Relaxed surfaces of Pr3P2Pt (Cmcm)

Miller indices refer to the conventional cell with roughly a = 4.1 Å, b = 35.8 Å, c = 4.2 Å. A slab's termination, or an adsorbate's site, needn't be the most stable one. Unless it was free, the lattice is the bulk crystal's, which may come from another functional.

A (010) slab (4 P, 6 Pr and 2 Pt atoms), relaxed in RPBE with the first 8 atoms held:
12
Lattice="4.1722 0 0 0 4.2586 0 0 0 30.7678" pbc="T T F"
Pr 0 1.065 6.659
Pt 2.086 3.194 7.193
Pt 2.086 1.065 9.101
Pr 0 3.194 9.851
P 0 3.194 12.732
Pr 2.086 1.065 12.804
P 2.086 1.065 15.714
Pr 0 3.194 15.766
Pr 2.086 1.065 18.745
P 0 3.194 18.737
Pr 0 3.194 21.636
P 2.086 1.065 21.746

A (010) slab with H added as an adsorbate (1 H, 8 P, 12 Pr and 4 Pt atoms), relaxed in RPBE with the first 16 atoms held:
25
Lattice="4.1722 4.2586 0 -4.1722 4.2586 0 0 0 30.7678" pbc="T T F"
P -2.086 5.323 6.554
P 2.086 5.323 6.554
Pr 0 3.194 6.657
Pr 0 7.453 6.657
P 0 3.194 9.55
Pr -2.086 5.323 9.564
Pr 2.086 5.323 9.564
P 0 7.453 9.55
Pr 0 3.194 12.502
Pr 0 7.453 12.502
P -2.086 5.323 12.553
P 2.086 5.323 12.553
P 0 3.194 15.536
Pr -2.086 5.323 15.464
Pr 2.086 5.323 15.464
P 0 7.453 15.536
Pr 0.026 3.194 18.436
Pr -0.032 7.453 18.436
Pt -2.09 5.191 19.287
Pt 2.083 5.455 19.287
Pt 2.08 3.194 20.997
Pt -2.093 3.194 21.459
Pr -0.006 1.065 21.65
Pr -0.006 5.323 21.65
H -2.11 3.194 23.093

A (010) slab with H added as an adsorbate (1 H, 8 P, 12 Pr and 4 Pt atoms), relaxed in RPBE with the first 16 atoms held:
25
Lattice="4.1722 4.2586 0 -4.1722 4.2586 0 0 0 30.7678" pbc="T T F"
Pr 0 1.065 6.659
Pr 0 5.323 6.659
Pt -2.086 3.194 7.193
Pt 2.086 3.194 7.193
Pt -2.086 5.323 9.101
Pt 2.086 5.323 9.101
Pr 0 3.194 9.851
Pr 0 7.453 9.851
P 0 3.194 12.732
P 0 7.453 12.732
Pr -2.086 5.323 12.804
Pr 2.086 5.323 12.804
P -2.086 5.323 15.714
P 2.086 5.323 15.714
Pr 0 3.194 15.766
Pr 0 7.453 15.766
Pr -2.096 5.323 18.714
Pr 2.097 5.323 18.654
P -0.005 3.201 18.758
P -0.005 7.446 18.758
Pr -0.072 3.171 21.587
Pr -0.072 7.475 21.587
P -2.152 5.323 21.791
P 1.954 5.323 21.791
H 2.952 5.323 22.862

A (010) slab with CH3 added as an adsorbate (1 C, 3 H, 8 P, 12 Pr and 4 Pt atoms), relaxed in RPBE with the first 16 atoms held:
28
Lattice="4.1722 4.2586 0 -4.1722 4.2586 0 0 0 30.7678" pbc="T T F"
P -2.086 5.323 6.554
P 2.086 5.323 6.554
Pr 0 3.194 6.657
Pr 0 7.453 6.657
P 0 3.194 9.55
Pr -2.086 5.323 9.564
Pr 2.086 5.323 9.564
P 0 7.453 9.55
Pr 0 3.194 12.502
Pr 0 7.453 12.502
P -2.086 5.323 12.553
P 2.086 5.323 12.553
P 0 3.194 15.536
Pr -2.086 5.323 15.464
Pr 2.086 5.323 15.464
P 0 7.453 15.536
Pr 0.031 3.172 18.436
Pr -0.031 7.431 18.436
Pt 2.086 5.413 19.236
Pt -2.086 5.1 19.335
Pt 2.086 3.175 20.969
Pr -0.018 1.054 21.608
Pt -2.086 3.22 21.564
Pr 0.018 5.313 21.608
C -2.086 2.424 23.595
H 2.086 5.571 23.704
H -1.212 2.771 24.172
H 1.212 7.03 24.172

A (010) slab with CH3 added as an adsorbate (1 C, 3 H, 8 P, 12 Pr and 4 Pt atoms), relaxed in RPBE with the first 16 atoms held:
28
Lattice="4.1722 4.2586 0 -4.1722 4.2586 0 0 0 30.7678" pbc="T T F"
P -2.086 5.323 6.554
P 2.086 5.323 6.554
Pr 0 3.194 6.657
Pr 0 7.453 6.657
P 0 3.194 9.55
Pr -2.086 5.323 9.564
Pr 2.086 5.323 9.564
P 0 7.453 9.55
Pr 0 3.194 12.502
Pr 0 7.453 12.502
P -2.086 5.323 12.553
P 2.086 5.323 12.553
P 0 3.194 15.536
Pr -2.086 5.323 15.464
Pr 2.086 5.323 15.464
P 0 7.453 15.536
Pr 0.047 3.194 18.438
Pr -0.041 7.453 18.437
Pt -2.083 5.155 19.287
Pt 2.089 5.491 19.287
Pt 2.083 3.194 20.977
Pr -0.001 1.062 21.597
Pt -2.082 3.194 21.618
Pr -0.001 5.326 21.597
C -2.384 3.194 23.754
H -2.939 4.073 24.135
H 1.233 6.574 24.135
H -1.428 3.194 24.306

A (010) slab with CH3 added as an adsorbate (1 C, 3 H, 8 P, 12 Pr and 4 Pt atoms), relaxed in RPBE with the first 16 atoms held:
28
Lattice="4.1722 4.2586 0 -4.1722 4.2586 0 0 0 30.7678" pbc="T T F"
P -2.086 5.323 6.554
P 2.086 5.323 6.554
Pr 0 3.194 6.657
Pr 0 7.453 6.657
P 0 3.194 9.55
Pr -2.086 5.323 9.564
Pr 2.086 5.323 9.564
P 0 7.453 9.55
Pr 0 3.194 12.502
Pr 0 7.453 12.502
P -2.086 5.323 12.553
P 2.086 5.323 12.553
P 0 3.194 15.536
Pr -2.086 5.323 15.464
Pr 2.086 5.323 15.464
P 0 7.453 15.536
Pr 0.004 3.199 18.43
Pr 0.004 7.448 18.43
Pt -2.094 5.323 18.996
Pt 2.096 5.323 19.215
Pt 2.113 3.016 20.938
Pt -2.06 3.372 20.938
Pr -0.261 1.065 21.788
Pr 0.304 5.323 21.804
C 2.021 5.323 23.902
H 1.5 4.431 24.311
H 1.5 6.216 24.311
H 2.986 5.323 24.455

A (010) slab (8 P, 12 Pr and 4 Pt atoms), relaxed in RPBE with the first 16 atoms held:
24
Lattice="4.1722 4.2586 0 -4.1722 4.2586 0 0 0 30.7678" pbc="T T F"
P -2.086 5.323 6.554
P 2.086 5.323 6.554
Pr 0 3.194 6.657
Pr 0 7.453 6.657
P 0 3.194 9.55
Pr -2.086 5.323 9.564
Pr 2.086 5.323 9.564
P 0 7.453 9.55
Pr 0 3.194 12.502
Pr 0 7.453 12.502
P -2.086 5.323 12.553
P 2.086 5.323 12.553
P 0 3.194 15.536
Pr -2.086 5.323 15.464
Pr 2.086 5.323 15.464
P 0 7.453 15.536
Pr 0 3.194 18.427
Pr 0 7.452 18.427
Pt -2.086 5.323 19.19
Pt 2.086 5.324 19.19
Pt -2.086 3.194 21.101
Pt 2.086 3.194 21.099
Pr 0 1.065 21.631
Pr 0 5.324 21.631
